Relaxed structures: Si0.59375Ge0.40625/Si on Si0.59375Ge0.40625(001)

Each layer is strained to the substrate's lattice, and an alloy is one quasirandom cell.

A superlattice of the two layers (Ge18Si78), relaxed in r2SCAN:
96
Lattice="7.8079 0 0 0 7.8079 0 0 0 32.6133" pbc="T T T"
Ge 0 0.001 0.707
Ge 0.002 3.903 0.702
Si 3.902 3.907 0.702
Ge 3.904 7.803 0.718
Si 1.948 0.003 2.104
Si 1.978 3.9 2.073
Si 5.83 3.925 2.062
Si 5.861 7.787 2.103
Si 1.957 1.96 3.434
Si 1.937 5.847 3.411
Si 5.871 5.842 3.433
Ge 5.85 1.966 3.456
Si 0.036 1.985 4.802
Si 3.867 1.957 4.82
Si 0.013 5.82 4.77
Ge 3.891 5.851 4.807
Ge 0.016 7.798 6.138
Si 3.887 0.027 6.162
Si 0.04 3.912 6.161
Si 3.865 3.878 6.183
Ge 5.828 0.004 7.538
Ge 5.86 3.899 7.508
Ge 1.979 0 7.593
Si 1.95 3.903 7.563
Si 1.932 1.985 8.948
Si 1.985 5.821 8.942
Ge 5.879 1.962 8.97
Ge 5.82 5.845 8.963
Si 0.033 1.959 10.328
Ge 0.035 5.851 10.321
Ge 3.872 1.989 10.359
Si 3.868 5.82 10.352
Ge 0.02 0.028 11.735
Ge 0.013 3.878 11.745
Ge 3.885 7.777 11.742
Si 3.89 3.933 11.76
Si 1.972 3.903 13.136
Si 5.837 3.926 13.093
Si 5.86 7.788 13.099
Si 1.949 0.004 13.152
Si 5.883 5.856 14.447
Si 1.961 1.956 14.488
Ge 5.846 1.954 14.47
Si 1.926 5.854 14.466
Si 0.021 1.956 15.837
Ge 3.908 5.858 15.824
Si 7.805 5.853 15.825
Si 3.882 1.951 15.858
Si 0.002 -0.001 17.17
Si 3.902 0.019 17.204
Si 0.001 3.905 17.178
Si 3.903 3.886 17.202
Si 5.863 0.005 18.526
Si 1.947 3.906 18.531
Si 5.861 3.9 18.528
Si 1.945 7.807 18.53
Si 1.946 1.952 19.871
Si 5.862 1.952 19.873
Si 1.95 5.856 19.873
Si 5.858 5.857 19.865
Si 0 1.952 21.219
Si 3.904 1.952 21.208
Si 3.906 5.857 21.209
Si 7.806 5.856 21.213
Si 3.904 0 22.552
Si -0.001 3.905 22.556
Si 3.904 3.904 22.552
Si -0.001 7.807 22.556
Si 5.855 0 23.895
Si 1.952 3.905 23.895
Si 5.856 3.904 23.896
Si 1.952 7.807 23.895
Si 1.952 1.951 25.236
Si 5.856 1.951 25.237
Si 1.952 5.856 25.237
Si 5.856 5.856 25.238
Si 0 1.95 26.579
Si 3.904 1.952 26.577
Si 0 5.857 26.581
Si 3.904 5.856 26.578
Si 0 0.001 27.927
Si 3.904 0 27.918
Si 0 3.903 27.919
Si 3.904 3.904 27.917
Si 1.958 0.001 29.265
Si 5.85 -0.001 29.266
Si 1.953 3.902 29.259
Si 5.855 3.904 29.259
Si 1.958 1.954 30.608
Si 5.85 1.955 30.604
Si 1.956 5.853 30.6
Si 5.852 5.853 30.606
Si 7.805 1.951 31.928
Si 3.901 5.834 31.949
Si 0.003 5.856 31.929
Si 3.906 1.973 31.958
